Relaxed surfaces of MgZr3N (Pm-3m)

Miller indices refer to the conventional cell with roughly a = 4.5 Å. A slab's termination, or an adsorbate's site, needn't be the most stable one. Unless it was free, the lattice is the bulk crystal's, which may come from another functional.

A (100) slab (3 Mg, 3 N and 9 Zr atoms), relaxed in r2SCAN with the first 5 atoms held:
15
Lattice="4.5184 0 0 0 4.5184 0 0 0 26.2959" pbc="T T F"
Zr 2.259 0 12.018
Zr 0 2.259 12.018
N 2.259 2.259 12.018
Mg 0 0 14.278
Zr 2.259 2.259 14.278
N 2.259 2.259 7.345
Zr 2.259 0 7.549
Zr 0 2.259 7.549
Mg 0 0 9.726
Zr 2.259 2.259 9.749
N 2.259 2.259 16.466
Zr 2.259 0 16.596
Zr 0 2.259 16.596
Mg 0 0 18.726
Zr 2.259 2.259 18.651

A (111) slab (12 Mg, 12 N and 36 Zr atoms), relaxed in r2SCAN:
60
Lattice="6.3899 0 0 0 11.0677 0 0 0 30.6521" pbc="T T F"
N 0 11.056 8.031
Zr 1.646 0.972 8.748
Zr 4.744 0.972 8.748
Zr 0 9.142 8.745
Mg 0 3.709 8.772
Zr 3.195 3.661 8.822
Zr 1.534 6.468 8.809
Zr 4.856 6.468 8.809
Mg 3.195 9.202 8.78
N 3.195 1.876 10.105
N 0 7.35 10.134
Mg 0 0.003 11.375
Zr 3.195 0.006 11.37
Zr 1.596 2.771 11.414
Zr 4.794 2.771 11.414
Zr 0 5.523 11.44
Mg 3.195 5.536 11.367
Zr 1.598 8.3 11.403
Zr 4.792 8.3 11.403
N 0 3.678 12.748
N 3.195 9.236 12.716
Zr 0 1.836 14.021
Mg 3.195 1.842 14.016
Zr 1.603 4.613 14.024
Zr 4.787 4.613 14.024
Mg 0 7.38 14.029
Zr 3.195 7.377 14.008
Zr 1.594 10.149 14.003
Zr 4.796 10.149 14.003
N 3.195 5.544 15.328
N 0 11.058 15.324
Zr 1.592 0.92 16.628
Zr 4.798 0.92 16.628
Mg 0 3.692 16.637
Zr 3.195 3.698 16.631
Zr 1.601 6.452 16.649
Zr 4.789 6.452 16.649
Zr 0 9.224 16.645
Mg 3.195 9.221 16.623
N 3.195 1.856 17.904
N 0 7.366 17.936
Zr 3.195 0.011 19.212
Zr 1.599 2.763 19.238
Zr 4.791 2.763 19.238
Zr 1.597 8.301 19.249
Zr 4.793 8.301 19.249
Zr 0 5.528 19.283
Mg 3.195 5.53 19.277
Mg 0 11.066 19.285
N 0 3.658 20.547
N 3.195 9.252 20.518
Zr 0 1.873 21.83
Zr 1.661 10.134 21.843
Zr 4.729 10.134 21.843
Mg 3.195 1.825 21.88
Zr 1.549 4.562 21.905
Zr 4.841 4.562 21.905
Mg 0 7.4 21.872
Zr 3.195 7.46 21.907
N 3.195 5.545 22.622

A (110) slab (10 Mg, 10 N and 30 Zr atoms), relaxed in r2SCAN:
50
Lattice="6.3899 0 0 0 9.0367 0 0 0 30.9748" pbc="T T F"
Zr 1.708 6.778 7.634
Zr 4.682 6.778 7.634
Zr 3.195 0.094 9.005
Zr 3.195 4.424 9.005
Mg 0 4.528 9.015
Mg 0 9.027 9.015
N 3.195 6.778 9.165
N 3.195 2.259 9.258
Zr 1.557 2.259 10.686
Zr 4.833 2.259 10.686
Zr 1.599 6.778 10.691
Zr 4.791 6.778 10.691
Zr 0 0.009 12.283
Mg 3.195 0.004 12.283
N 0 2.259 12.292
Zr 0 4.509 12.283
Mg 3.195 4.514 12.283
N 0 6.778 12.296
Zr 1.597 2.259 13.895
Zr 4.793 2.259 13.895
Zr 1.603 6.778 13.877
Zr 4.787 6.778 13.877
Mg 0 0 15.487
Zr 3.195 0 15.487
N 3.195 2.259 15.493
Mg 0 4.518 15.487
Zr 3.195 4.518 15.487
N 3.195 6.778 15.482
Zr 1.603 2.259 17.098
Zr 4.787 2.259 17.098
Zr 1.597 6.778 17.079
Zr 4.793 6.778 17.079
N 0 2.259 18.679
Zr 0 4.527 18.692
Mg 3.195 4.523 18.692
N 0 6.778 18.683
Zr 0 9.028 18.692
Mg 3.195 9.033 18.692
Zr 1.599 2.259 20.284
Zr 4.791 2.259 20.284
Zr 1.557 6.778 20.289
Zr 4.833 6.778 20.289
N 3.195 6.778 21.717
N 3.195 2.259 21.81
Mg 0 0.01 21.96
Mg 0 4.509 21.96
Zr 3.195 4.612 21.969
Zr 3.195 8.943 21.969
Zr 1.708 2.259 23.341
Zr 4.682 2.259 23.341

A (221) slab (14 Mg, 14 N and 42 Zr atoms), relaxed in r2SCAN:
70
Lattice="6.3899 0 0 0 19.1698 0 0 0 25.5429" pbc="T T F"
Mg 0 0.149 7.533
Zr 3.195 0.362 7.517
Zr 1.546 16.656 8.212
Zr 4.844 16.656 8.212
N 3.195 2.178 8.402
Zr 1.723 7.054 8.512
Zr 4.667 7.054 8.512
N 0 11.891 8.794
Mg 3.195 13.881 8.848
Zr 3.195 4.316 8.862
Zr 0 13.946 8.873
Mg 0 4.416 8.952
Zr 1.632 10.993 9.629
Zr 4.758 10.993 9.629
N 0 16.069 9.667
Zr 1.562 1.732 9.81
Zr 4.828 1.732 9.81
N 3.195 6.298 9.91
Mg 3.195 18.178 10.404
Zr 0 18.183 10.498
Mg 0 8.447 10.645
Zr 3.195 8.433 10.764
N 3.195 10.625 11.197
Zr 1.597 15.492 11.153
Zr 4.793 15.492 11.153
N 0 1.117 11.297
Zr 1.6 5.795 11.371
Zr 4.789 5.795 11.371
Mg 0 12.777 11.835
Zr 3.195 12.774 11.825
Zr 0 3.186 12.144
Mg 3.195 3.189 12.076
N 3.195 14.894 12.656
Zr 1.597 0.532 12.771
Zr 4.792 0.532 12.771
Zr 1.597 10.117 12.771
Zr 4.792 10.117 12.771
N 0 5.341 12.887
Zr 3.195 17.048 13.399
Mg 0 17.046 13.467
Zr 0 7.461 13.718
Mg 3.195 7.458 13.708
Zr 1.594 14.44 14.172
Zr 4.795 14.44 14.172
N 3.195 19.118 14.246
N 0 9.61 14.346
Zr 1.598 4.742 14.39
Zr 4.792 4.742 14.39
Zr 0 11.801 14.779
Mg 3.195 11.788 14.898
Zr 3.195 2.051 15.045
Mg 0 2.057 15.139
N 0 13.937 15.633
Zr 1.633 18.503 15.733
Zr 4.757 18.503 15.733
N 3.195 4.166 15.876
Zr 1.563 9.242 15.914
Zr 4.827 9.242 15.914
Mg 3.195 15.819 16.591
Zr 3.195 6.288 16.67
Mg 0 6.354 16.695
N 3.195 8.344 16.749
Zr 0 15.919 16.681
Zr 1.472 13.181 17.031
Zr 4.918 13.181 17.031
N 0 18.056 17.141
Zr 1.649 3.579 17.331
Zr 4.741 3.579 17.331
Zr 0 0.703 18.026
Mg 3.195 0.916 18.01
